Relaxed structures: Al0.75Ga0.25N/In0.375Al0.625N on GaN(0001)

Each layer is strained to the substrate's lattice, and an alloy is one quasirandom cell.

A superlattice of the two layers (Al35Ga5In8N48), relaxed in r2SCAN:
96
Lattice="6.364 0 0 -3.182 5.5114 0 0 0 31.0055" pbc="T T T"
N 1.587 0.889 0.595
N 4.744 0.887 0.592
N 3.165 3.667 0.554
N -0.016 3.662 0.829
Al -0.015 1.788 1.213
Al 3.166 1.824 1.183
Al -1.63 4.587 1.24
Al 1.598 4.586 1.243
N -0.009 1.762 3.11
N 3.17 1.827 3.105
N -1.654 4.608 3.124
N 1.632 4.605 3.132
Al 1.582 0.907 3.722
Al 4.761 0.91 3.716
Ga -0.013 3.656 3.689
Al 3.175 3.657 3.724
N 1.588 0.909 5.632
N 4.765 0.95 5.615
N 3.213 3.643 5.616
N -0.041 3.646 5.65
Al -0.004 1.827 6.216
Al 3.177 1.83 6.216
Al -1.598 4.584 6.225
Ga 1.588 4.583 6.229
N 0.001 1.872 8.112
N 3.181 1.873 8.112
N -1.591 4.549 8.133
N 1.591 4.55 8.19
Ga 1.591 0.916 8.748
Al 3.189 3.668 8.744
Ga 4.775 0.923 8.755
Al -0.005 3.667 8.751
N 3.191 3.671 10.643
N 1.596 0.921 10.712
N 4.78 0.924 10.716
N 0.003 3.67 10.663
Al -1.591 4.585 11.247
Al 1.604 4.585 11.24
Al 0.006 1.842 11.279
Al 3.189 1.85 11.256
N 3.194 1.855 13.146
N -1.621 4.607 13.139
N 1.645 4.608 13.135
N 0.011 1.806 13.186
Al 1.629 0.914 13.727
Al 4.759 0.913 13.733
Ga 0.014 3.705 13.766
Al 3.193 3.672 13.765
N 1.745 0.857 15.603
N 4.654 0.856 15.615
N 3.197 3.673 15.688
N 0.019 3.83 15.722
In 0.021 1.812 16.304
Al 3.195 1.827 16.299
Al -1.589 4.628 16.28
Al 1.625 4.625 16.295
N -1.701 4.699 18.172
N 1.742 4.692 18.205
N 3.194 1.84 18.262
N 0.028 1.704 18.411
Al 3.219 3.697 18.843
Al 1.61 0.911 18.938
Al 4.791 0.933 18.916
In 0.009 3.724 18.911
N 4.791 1.045 20.819
N 3.328 3.627 20.759
N 1.604 0.908 20.891
N -0.099 3.619 21.011
Al 3.207 1.856 21.42
Al -0.001 1.845 21.517
Al -1.584 4.582 21.528
In 1.642 4.595 21.599
N 3.181 1.874 23.283
N -1.493 4.523 23.441
N -0.008 1.986 23.461
N 1.484 4.525 23.71
Al -0.037 3.685 24.233
In 1.611 0.93 24.251
In 4.741 0.972 24.323
In 3.22 3.645 24.383
N -0.046 3.818 26.243
N 1.71 0.859 26.423
N 4.608 0.869 26.466
N 3.162 3.657 26.552
Al -1.605 4.606 27.031
Al 1.546 4.6 27.008
Al 3.154 1.825 27.126
In -0.016 1.859 27.065
N -1.724 4.665 28.94
N 1.677 4.658 28.927
N 3.156 1.827 29.06
N -0.021 1.691 29.184
Al 3.158 3.688 29.608
Al 1.578 0.893 29.683
Al 4.742 0.889 29.673
In -0.022 3.707 29.72

A superlattice of the two layers (Al34Ga6In8N48), relaxed in r2SCAN:
96
Lattice="6.364 0 0 -3.182 5.5114 0 0 0 31.0055" pbc="T T T"
N -0.023 1.756 0.523
N 3.166 1.829 0.515
N -1.671 4.604 0.532
N 1.611 4.598 0.76
Al 1.574 0.905 1.145
Al 4.75 0.926 1.192
Ga -0.049 3.64 1.163
Al 3.18 3.645 1.2
N 1.582 0.907 3.072
N 4.758 0.964 3.087
N -0.06 3.638 3.12
N 3.22 3.634 3.086
Al -0.009 1.824 3.683
Al 3.169 1.828 3.684
Al -1.605 4.584 3.692
Ga 1.582 4.581 3.67
N -0.003 1.868 5.577
N 3.173 1.87 5.576
N -1.598 4.549 5.596
N 1.586 4.547 5.641
Ga 1.586 0.912 6.212
Ga 4.767 0.917 6.212
Al -0.009 3.667 6.206
Al 3.181 3.667 6.207
N -0.002 3.67 8.116
N 3.185 3.669 8.112
N 1.593 0.917 8.168
N 4.773 0.919 8.171
Al 0.002 1.84 8.719
Al 3.183 1.842 8.719
Al -1.591 4.585 8.709
Al 1.594 4.585 8.706
N 0.008 1.802 10.609
N 3.188 1.841 10.612
N -1.617 4.611 10.604
N 1.631 4.61 10.607
Al 1.604 0.923 11.194
Al 4.775 0.925 11.192
Ga 0.007 3.676 11.226
Al 3.191 3.669 11.2
N 1.613 0.928 13.093
N 4.777 0.969 13.088
N 3.23 3.65 13.093
N -0.018 3.662 13.192
Al 0.019 1.809 13.697
Al 3.191 1.839 13.717
Al -1.602 4.62 13.697
Ga 1.635 4.617 13.721
N 0.025 1.69 15.574
N -1.702 4.687 15.572
N 3.192 1.839 15.651
N 1.739 4.678 15.671
Al 3.225 3.688 16.243
Al 1.589 0.916 16.265
Al 4.808 0.946 16.251
In -0.002 3.671 16.251
N 3.336 3.63 18.138
N 1.595 0.923 18.228
N 4.814 1.07 18.154
N -0.094 3.618 18.354
Al 3.214 1.859 18.763
Al 0.007 1.855 18.887
Al -1.576 4.589 18.872
In 1.641 4.612 18.925
N 3.196 1.865 20.626
N 0.001 1.988 20.819
N -1.478 4.524 20.783
N 1.496 4.525 21.041
In 1.622 0.928 21.592
Al -0.022 3.69 21.58
In 4.752 0.965 21.673
In 3.23 3.644 21.715
N -0.026 3.822 23.585
N 1.727 0.858 23.751
N 4.627 0.867 23.815
N 3.177 3.658 23.891
In 0.008 1.86 24.395
Al -1.587 4.609 24.365
Al 1.563 4.6 24.362
Al 3.166 1.823 24.458
N -1.706 4.673 26.269
N 1.69 4.658 26.295
N 3.162 1.823 26.382
N 0.004 1.688 26.507
Al 3.191 3.676 26.928
Al 1.592 0.893 27.033
Al 4.756 0.915 26.996
In -0.024 3.695 27.062
N 4.754 1.04 28.898
N 3.31 3.594 28.852
N 1.593 0.893 28.982
N -0.13 3.593 29.166
Al -0.022 1.795 29.608
Al 3.184 1.834 29.565
Al -1.625 4.579 29.63
In 1.633 4.593 29.651
